Relaxed structures: Pm-3m VTc(110) on I4/mcm CuAl2(110)

8 cells of VTc(110) on 5 of CuAl2(110), with [1-10] along [1-10]; the film is strained by −0.3% and −0.3% in the plane and +0.3% along its normal. The learned potential PET-MAD placed the film on the substrate, for up to three pairs of terminations. DFT then relaxed up to 6 Å on each side of the interface, with the rest of the substrate held and the rest of the film rigid, and the same atoms of each slab alone.

The interface (60 Al, 30 Cu, 48 Tc and 48 V atoms), relaxed in r2SCAN+rVV10:
186
Lattice="0 8.4711 0 -11.9781 4.2355 0 0 0 38.4" pbc="T T F"
Al -4.795 2.121 7.506
Al -0.003 2.121 7.506
Al -7.19 6.357 7.506
Al -2.399 6.357 7.506
Al -9.586 10.592 7.506
Cu -10.781 4.237 7.945
Cu -8.384 4.236 7.941
Cu -5.989 4.237 7.945
Cu -3.593 4.236 7.941
Cu -1.198 4.237 7.945
Cu -10.78 8.471 7.941
Cu -8.385 8.473 7.945
Cu -5.988 8.471 7.941
Cu -3.594 8.473 7.945
Cu -1.197 8.471 7.941
Al -2.396 2.119 8.654
Al -9.583 6.355 8.654
Al -4.792 6.355 8.654
Al 0 6.355 8.654
Al -7.187 10.59 8.654
Al -0.001 0.754 10.047
Al -9.584 3.489 10.046
Al -4.793 3.489 10.046
Al -0.002 3.489 10.046
Al -7.188 4.99 10.047
Al -2.397 4.99 10.047
Al -7.188 7.725 10.046
Al -2.397 7.725 10.046
Al -9.584 9.226 10.047
Al -4.792 9.226 10.047
Al -2.395 2.118 11.38
Al -9.582 6.354 11.38
Al -4.791 6.354 11.38
Al 0 6.354 11.38
Al -7.186 10.589 11.38
Cu -10.78 4.236 12.133
Cu -8.385 4.236 12.133
Cu -5.989 4.236 12.133
Cu -3.593 4.236 12.133
Cu -1.198 4.236 12.133
Cu -10.78 8.471 12.133
Cu -8.385 8.471 12.133
Cu -5.989 8.471 12.133
Cu -3.593 8.471 12.133
Cu -1.198 8.471 12.133
Al -4.791 2.118 12.902
Al 0 2.118 12.902
Al -7.187 6.353 12.902
Al -2.396 6.353 12.902
Al -9.582 10.589 12.902
Al -2.396 3.389 14.191
Al -7.173 3.597 14.246
Al -9.503 7.62 14.18
Al -0.067 7.578 14.22
Al -7.199 9.271 14.214
Al -9.65 4.917 14.296
Al -4.715 5.03 14.296
Al -4.818 7.723 14.277
Al -11.966 9.096 14.251
Al -2.409 9.155 14.273
Al -0.056 1.787 15.524
Al -9.816 10.398 15.62
Al -4.598 2.14 15.655
Al -2.311 6.226 15.656
Al -7.238 6.38 15.689
Cu -10.757 8.044 16.218
Cu -1.105 3.89 16.264
Cu -10.923 3.955 16.297
Cu -3.425 4.163 16.377
Cu -8.536 4.279 16.449
Cu -5.905 4.374 16.385
Cu -8.45 8.485 16.39
Cu -6.006 8.497 16.395
Cu -3.595 8.463 16.38
Cu -1.275 8.306 16.502
Al -7.121 10.697 16.536
Al -2.646 2.168 18.014
Al -0.012 2.574 18.247
Al -8.786 6.77 18.21
Al -5.777 6.722 18.253
Al -0.06 6.941 18.267
Al -2.902 7.134 18.337
Al -1.664 4.726 18.431
Al -10.419 8.925 18.407
Al -4.732 9.229 18.438
Al -8.95 11.044 18.391
Al -4.507 4.293 18.48
Al -7.218 4.502 18.491
Al -10.352 4.735 18.452
Al -7.331 8.946 18.558
Tc -10.418 6.761 20.344
Tc -1.456 2.555 20.408
Tc -7.4 6.749 20.409
Tc -1.459 6.757 20.448
Tc -10.451 11.006 20.4
V -0.04 0.419 20.456
Tc -4.405 2.51 20.461
V -8.88 4.633 20.53
Tc -4.413 6.781 20.458
V -11.961 8.875 20.496
V -8.926 8.882 20.532
V -2.927 8.912 20.456
Tc -7.395 10.99 20.469
V -5.894 4.654 20.615
V -2.985 4.654 20.599
V -5.91 8.854 20.641
Tc -10.435 4.645 22.531
Tc -10.432 8.873 22.55
Tc -1.44 8.888 22.545
V -5.928 2.521 22.614
V -2.942 2.523 22.587
Tc -7.435 4.647 22.593
Tc -4.434 4.648 22.618
Tc -1.436 4.639 22.583
V -11.924 6.757 22.565
V -8.935 6.757 22.575
V -5.932 6.758 22.628
V -2.931 6.779 22.603
Tc -7.438 8.863 22.598
Tc -4.417 8.877 22.604
V -11.922 11.002 22.581
V -8.92 10.995 22.578
Tc -4.434 2.523 24.708
Tc -1.435 2.521 24.693
V -11.919 4.644 24.7
V -8.935 4.64 24.702
V -5.94 4.641 24.725
V -2.933 4.64 24.72
Tc -10.427 6.757 24.683
Tc -7.439 6.757 24.704
Tc -4.435 6.76 24.714
Tc -1.438 6.765 24.692
V -11.916 8.876 24.702
V -8.935 8.877 24.703
V -5.938 8.877 24.725
V -2.934 8.882 24.715
Tc -10.429 10.996 24.685
Tc -7.435 10.994 24.7
V -5.935 2.524 26.827
V -2.941 2.524 26.827
Tc -10.426 4.642 26.835
Tc -7.431 4.642 26.835
Tc -4.437 4.642 26.835
Tc -1.442 4.642 26.835
V -11.924 6.76 26.827
V -8.93 6.76 26.827
V -5.935 6.76 26.827
V -2.941 6.76 26.827
Tc -10.426 8.877 26.835
Tc -7.431 8.877 26.835
Tc -4.437 8.877 26.835
Tc -1.442 8.877 26.835
V -11.924 10.995 26.827
V -8.93 10.995 26.827
Tc -4.437 2.522 28.929
Tc -1.442 2.522 28.929
Tc -10.426 6.758 28.929
Tc -7.431 6.758 28.929
Tc -4.437 6.758 28.929
Tc -1.442 6.758 28.929
Tc -10.426 10.993 28.929
Tc -7.431 10.993 28.929
V -11.921 4.641 28.95
V -8.927 4.641 28.95
V -5.932 4.641 28.95
V -2.938 4.641 28.95
V -11.921 8.876 28.95
V -8.927 8.876 28.95
V -5.932 8.876 28.95
V -2.938 8.876 28.95
V -5.927 2.522 30.988
V -2.933 2.522 30.988
Tc -10.418 4.639 30.959
Tc -7.424 4.639 30.959
Tc -4.429 4.639 30.959
Tc -1.435 4.639 30.959
V -11.916 6.758 30.988
V -8.922 6.758 30.988
V -5.927 6.758 30.988
V -2.933 6.758 30.988
Tc -10.418 8.875 30.959
Tc -7.424 8.875 30.959
Tc -4.429 8.875 30.959
Tc -1.435 8.875 30.959
V -11.916 10.994 30.988
V -8.922 10.994 30.988

The strained slab of Pm-3m VTc(110) alone (48 Tc and 48 V atoms), relaxed in r2SCAN+rVV10:
96
Lattice="0 8.4711 0 -11.9781 4.2355 0 0 0 24" pbc="T T F"
Tc -4.481 2.424 6.754
Tc -1.486 2.424 6.754
V -11.968 4.541 6.769
V -8.973 4.541 6.769
V -5.979 4.541 6.769
V -2.984 4.541 6.769
Tc -10.47 6.659 6.754
Tc -7.476 6.659 6.754
Tc -4.481 6.659 6.754
Tc -1.487 6.659 6.754
V -11.968 8.777 6.769
V -8.973 8.777 6.769
V -5.979 8.777 6.769
V -2.984 8.777 6.769
Tc -10.47 10.895 6.754
Tc -7.476 10.895 6.754
V -5.979 2.424 8.787
V -2.985 2.424 8.787
Tc -10.471 4.541 8.801
Tc -7.476 4.541 8.801
Tc -4.482 4.541 8.801
Tc -1.487 4.541 8.801
V -11.968 6.659 8.787
V -8.974 6.659 8.787
V -5.979 6.659 8.787
V -2.985 6.659 8.787
Tc -10.471 8.777 8.801
Tc -7.476 8.777 8.801
Tc -4.482 8.777 8.801
Tc -1.487 8.777 8.801
V -11.968 10.895 8.787
V -8.974 10.895 8.787
Tc -4.482 2.424 10.922
Tc -1.487 2.424 10.922
V -11.968 4.542 10.932
V -8.974 4.542 10.932
V -5.979 4.542 10.932
V -2.984 4.542 10.932
Tc -10.471 6.659 10.922
Tc -7.476 6.659 10.922
Tc -4.482 6.659 10.921
Tc -1.487 6.659 10.922
V -11.968 8.777 10.932
V -8.974 8.777 10.932
V -5.979 8.777 10.932
V -2.985 8.777 10.932
Tc -10.471 10.895 10.922
Tc -7.476 10.895 10.922
V -5.98 2.424 13.047
V -2.985 2.424 13.047
V -11.969 6.66 13.047
V -8.974 6.66 13.047
V -5.98 6.66 13.047
V -2.985 6.659 13.047
V -11.969 10.895 13.047
V -8.974 10.895 13.047
Tc -10.47 4.542 13.055
Tc -7.476 4.542 13.055
Tc -4.481 4.542 13.055
Tc -1.487 4.542 13.055
Tc -10.47 8.777 13.055
Tc -7.476 8.777 13.055
Tc -4.481 8.777 13.055
Tc -1.487 8.777 13.055
Tc -4.481 2.422 15.149
Tc -1.487 2.422 15.149
Tc -10.47 6.658 15.149
Tc -7.476 6.658 15.149
Tc -4.481 6.658 15.149
Tc -1.487 6.658 15.149
Tc -10.47 10.893 15.149
Tc -7.476 10.893 15.149
V -11.966 4.54 15.17
V -8.971 4.54 15.17
V -5.977 4.54 15.17
V -2.982 4.54 15.17
V -11.966 8.776 15.17
V -8.971 8.776 15.17
V -5.977 8.776 15.17
V -2.982 8.776 15.17
V -5.972 2.422 17.208
V -2.977 2.422 17.208
Tc -10.463 4.539 17.179
Tc -7.468 4.539 17.179
Tc -4.474 4.539 17.179
Tc -1.479 4.539 17.179
V -11.961 6.658 17.208
V -8.966 6.658 17.208
V -5.972 6.658 17.208
V -2.977 6.658 17.208
Tc -10.463 8.774 17.179
Tc -7.468 8.774 17.179
Tc -4.474 8.774 17.179
Tc -1.479 8.774 17.179
V -11.961 10.893 17.208
V -8.966 10.893 17.208

The interface (60 Al, 30 Cu, 48 Tc and 48 V atoms), relaxed in r2SCAN+rVV10:
186
Lattice="0 8.4711 0 -11.9781 4.2355 0 0 0 38.4" pbc="T T F"
Al -0.008 0.748 7.528
Al -9.588 3.498 7.527
Al -4.796 3.498 7.527
Al -0.005 3.498 7.527
Al -7.195 4.984 7.528
Al -2.404 4.984 7.528
Al -7.192 7.733 7.527
Al -2.401 7.733 7.527
Al -9.591 9.219 7.528
Al -4.8 9.219 7.528
Al -2.4 2.121 8.777
Al -9.587 6.357 8.777
Al -4.796 6.357 8.777
Al -0.004 6.357 8.777
Al -7.191 10.592 8.777
Cu -10.784 4.241 9.663
Cu -8.389 4.24 9.665
Cu -5.992 4.241 9.663
Cu -3.598 4.24 9.665
Cu -1.201 4.241 9.663
Cu -10.784 8.476 9.665
Cu -8.388 8.476 9.663
Cu -5.993 8.476 9.665
Cu -3.597 8.476 9.663
Cu -1.202 8.476 9.665
Al -4.797 2.123 10.366
Al -0.005 2.123 10.366
Al -7.192 6.359 10.366
Al -2.401 6.359 10.366
Al -9.588 10.594 10.366
Al -7.189 3.469 11.759
Al -2.398 3.469 11.759
Al -9.586 5.017 11.761
Al -4.794 5.017 11.761
Al -0.003 5.017 11.761
Al -9.585 7.705 11.759
Al -4.793 7.705 11.759
Al -0.002 7.705 11.759
Al -7.19 9.252 11.761
Al -2.399 9.252 11.761
Al -4.791 2.118 13.086
Al 0 2.118 13.086
Al -7.187 6.353 13.086
Al -2.396 6.353 13.086
Al -9.582 10.589 13.086
Cu -10.795 4.224 13.837
Cu -8.379 4.222 13.84
Cu -10.804 8.461 13.824
Cu -8.364 8.459 13.82
Cu -5.974 4.248 13.88
Cu -1.227 4.24 13.887
Cu -3.599 4.263 13.935
Cu -5.963 8.469 13.887
Cu -3.592 8.489 13.93
Cu -1.217 8.488 13.886
Al -9.588 6.345 14.425
Al -0.004 6.351 14.548
Al -7.181 10.584 14.548
Al -2.405 2.14 14.712
Al -4.789 6.38 14.743
Al -9.578 9.213 15.819
Al -9.589 3.432 15.914
Al -0.042 3.447 15.929
Al -7.217 4.937 15.949
Al -7.155 7.669 15.926
Al -4.779 3.535 16.024
Al -11.95 4.944 15.96
Al -2.418 7.788 16.034
Al -2.378 5.014 16.079
Al -4.82 9.238 16.076
Al -9.584 6.22 16.992
Al -11.967 10.586 17.193
Al -7.209 10.566 17.181
Cu -10.731 8.364 17.881
Cu -8.445 8.352 17.875
Cu -10.739 4.072 18.145
Cu -8.417 4.054 18.142
Cu -6.074 4.316 18.079
Cu -1.116 8.557 18.104
Al -2.294 2.302 18.283
Cu -3.598 4.4 18.281
Cu -1.048 4.387 18.281
Al -4.909 6.537 18.262
Cu -6.155 8.618 18.282
Cu -3.605 8.634 18.276
Al -9.583 10.376 18.319
Al -4.911 2.274 18.435
Al -11.707 6.314 18.391
Al -7.472 6.301 18.399
Al -2.291 6.514 18.439
Tc -9.595 6.949 20.206
Tc -6.631 2.71 20.358
Tc -0.587 6.942 20.37
V -11.108 9.1 20.394
V -8.094 9.107 20.374
Tc -3.605 2.697 20.538
Tc -0.687 2.747 20.537
V -5.121 4.814 20.483
V -11.129 4.867 20.55
Tc -3.615 6.931 20.532
Tc -6.525 6.982 20.539
V -2.104 9.045 20.495
V -2.146 4.824 20.558
V -8.079 4.859 20.555
V -5.071 9.059 20.556
Tc -9.601 11.278 20.553
V -8.113 6.992 22.545
Tc -9.598 9.066 22.493
Tc -0.613 0.595 22.57
V -5.129 2.715 22.578
V -2.12 2.718 22.624
Tc -6.607 4.828 22.568
Tc -3.619 4.833 22.603
Tc -9.599 4.902 22.566
Tc -0.607 4.863 22.561
V -2.094 6.948 22.582
V -11.087 6.986 22.551
V -5.103 6.953 22.622
Tc -6.614 9.101 22.559
Tc -3.603 9.066 22.601
V -11.101 11.193 22.571
V -8.099 11.191 22.57
Tc -6.609 2.726 24.694
Tc -3.612 2.72 24.705
Tc -0.609 2.728 24.685
V -5.11 4.835 24.705
V -2.107 4.845 24.702
V -11.095 4.851 24.694
V -8.104 4.853 24.69
Tc -9.599 6.98 24.681
Tc -6.612 6.964 24.682
Tc -3.609 6.956 24.708
Tc -0.611 6.962 24.694
V -11.092 9.083 24.684
V -8.111 9.081 24.686
V -5.116 9.081 24.7
V -2.114 9.071 24.705
Tc -9.599 11.198 24.666
Tc -0.615 0.61 26.82
V -5.108 2.728 26.812
V -2.114 2.728 26.812
Tc -9.599 4.845 26.82
Tc -6.604 4.845 26.82
Tc -3.61 4.845 26.82
Tc -0.615 4.845 26.82
V -11.097 6.963 26.812
V -8.103 6.963 26.812
V -5.108 6.963 26.812
V -2.114 6.963 26.812
Tc -9.599 9.081 26.82
Tc -6.604 9.081 26.82
Tc -3.61 9.081 26.82
V -11.097 11.199 26.812
V -8.103 11.199 26.812
Tc -6.604 2.726 28.915
Tc -3.609 2.726 28.915
Tc -0.615 2.726 28.915
V -11.094 4.844 28.936
V -8.099 4.844 28.936
V -5.105 4.844 28.936
V -2.11 4.844 28.936
Tc -9.598 6.961 28.915
Tc -6.604 6.961 28.915
Tc -3.609 6.961 28.915
Tc -0.615 6.961 28.915
V -11.094 9.08 28.936
V -8.099 9.08 28.936
V -5.105 9.08 28.936
V -2.11 9.08 28.936
Tc -9.598 11.197 28.915
Tc -0.608 0.607 30.944
Tc -9.591 4.843 30.944
Tc -6.597 4.843 30.944
Tc -3.602 4.843 30.944
Tc -0.608 4.843 30.944
Tc -9.591 9.078 30.944
Tc -6.597 9.078 30.944
Tc -3.602 9.078 30.944
V -5.1 2.726 30.974
V -2.106 2.726 30.974
V -11.089 6.962 30.974
V -8.095 6.962 30.974
V -5.1 6.962 30.974
V -2.106 6.962 30.974
V -11.089 11.197 30.974
V -8.095 11.197 30.974
